Relaxed structures: P63/mmc Ru(10-10) on Fm-3m NaCl(100)

4 cells of Ru(10-10) on 3 of NaCl(100), with [1-210] along [001]; the film is strained by +2.8% and −2.4% in the plane and +0.0% along its normal. The learned potential PET-MAD placed the film on the substrate, for up to three pairs of terminations. DFT then relaxed up to 6 Å on each side of the interface, with the rest of the substrate held and the rest of the film rigid, and the same atoms of each slab alone.

The interface (Cl21Na21Ru40), relaxed in r2SCAN+rVV10:
82
Lattice="3.9255 3.9255 0 -7.8509 3.9255 0 0 0 43.2" pbc="T T F"
Cl -1.96 1.96 7.026
Cl -5.885 5.886 7.026
Cl -1.96 5.886 7.026
Na -7.848 3.925 7.132
Na -3.922 3.925 7.132
Na 0.003 3.925 7.132
Na -1.952 1.968 9.839
Na -5.877 5.893 9.839
Na -1.952 5.893 9.839
Cl -7.848 3.925 9.871
Cl -3.923 3.925 9.871
Cl 0.003 3.925 9.871
Na 0 0 12.638
Cl -1.963 1.963 12.638
Cl 1.963 1.963 12.638
Na -3.925 3.925 12.638
Na 0 3.925 12.638
Cl -1.963 5.888 12.638
Cl 0 0 15.414
Na -1.963 1.963 15.414
Na 1.963 1.963 15.414
Cl -3.925 3.925 15.414
Cl 0 3.925 15.414
Na -1.963 5.888 15.414
Na 0 0 18.189
Cl -1.963 1.963 18.189
Cl 1.963 1.963 18.189
Na -3.925 3.925 18.189
Na 0 3.925 18.189
Cl -1.963 5.888 18.189
Cl -0.004 0.01 20.947
Na 1.955 1.976 20.909
Na -1.999 2.006 20.999
Cl 0.017 3.916 20.967
Cl -3.955 3.962 20.965
Na -1.935 5.867 20.992
Na 0.002 0.004 23.622
Cl 1.948 1.987 23.695
Cl -2.087 2.101 23.777
Na 0.058 3.881 23.813
Na -4.01 4.02 23.796
Cl -1.863 5.802 23.779
Ru 1.936 2.023 26.301
Ru -2.872 2.9 26.347
Ru -1.112 5.071 26.342
Ru -0.035 0.068 26.471
Ru -0.459 2.554 27.088
Ru -5.39 3.555 27.086
Ru 1.401 4.416 27.089
Ru -3.523 5.425 27.085
Ru 0.951 1.041 28.645
Ru -3.955 2.025 28.591
Ru 2.915 3.008 28.644
Ru -1.993 3.987 28.588
Ru -1.51 1.543 29.358
Ru 0.457 3.5 29.365
Ru -4.443 4.476 29.363
Ru -2.476 6.431 29.356
Ru -0.029 0.062 30.961
Ru 1.933 2.025 30.962
Ru -2.975 3.008 30.958
Ru -1.01 4.968 30.958
Ru -0.521 2.516 31.709
Ru -5.427 3.497 31.709
Ru 1.442 4.479 31.709
Ru -3.465 5.46 31.709
Ru 0.951 1.043 33.296
Ru -3.956 2.024 33.296
Ru 2.914 3.005 33.296
Ru -1.993 3.987 33.296
Ru -1.502 1.532 34.056
Ru 0.461 3.495 34.056
Ru -4.446 4.476 34.056
Ru -2.483 6.439 34.056
Ru -0.029 0.06 35.593
Ru 1.934 2.023 35.593
Ru -2.973 3.005 35.593
Ru -1.01 4.967 35.593
Ru -0.52 2.517 36.254
Ru -5.427 3.498 36.254
Ru 1.443 4.479 36.254
Ru -3.464 5.461 36.254

The strained slab of P63/mmc Ru(10-10) alone (Ru40), relaxed in r2SCAN+rVV10:
40
Lattice="3.9255 3.9255 0 -7.8509 3.9255 0 0 0 23.04" pbc="T T F"
Ru -0.032 0.069 6.553
Ru 1.93 2.032 6.553
Ru -2.977 3.013 6.553
Ru -1.014 4.976 6.553
Ru -0.523 2.522 7.27
Ru -5.43 3.504 7.27
Ru 1.44 4.485 7.27
Ru -3.467 5.466 7.27
Ru 0.949 1.05 8.798
Ru -3.958 2.031 8.798
Ru 2.912 3.013 8.798
Ru -1.995 3.994 8.798
Ru -1.505 1.541 9.554
Ru 0.458 3.504 9.554
Ru -4.449 4.485 9.554
Ru -2.486 6.448 9.554
Ru -0.032 0.069 11.143
Ru 1.931 2.032 11.143
Ru -2.976 3.013 11.143
Ru -1.014 4.976 11.143
Ru -0.523 2.523 11.893
Ru -5.43 3.504 11.893
Ru 1.44 4.485 11.893
Ru -3.467 5.467 11.893
Ru 0.949 1.049 13.48
Ru -3.958 2.031 13.48
Ru 2.911 3.012 13.48
Ru -1.995 3.994 13.48
Ru -1.504 1.539 14.24
Ru 0.459 3.502 14.24
Ru -4.448 4.483 14.24
Ru -2.485 6.446 14.24
Ru -0.031 0.067 15.777
Ru 1.931 2.03 15.777
Ru -2.975 3.011 15.777
Ru -1.013 4.974 15.777
Ru -0.522 2.523 16.437
Ru -5.429 3.505 16.437
Ru 1.441 4.486 16.437
Ru -3.466 5.467 16.437
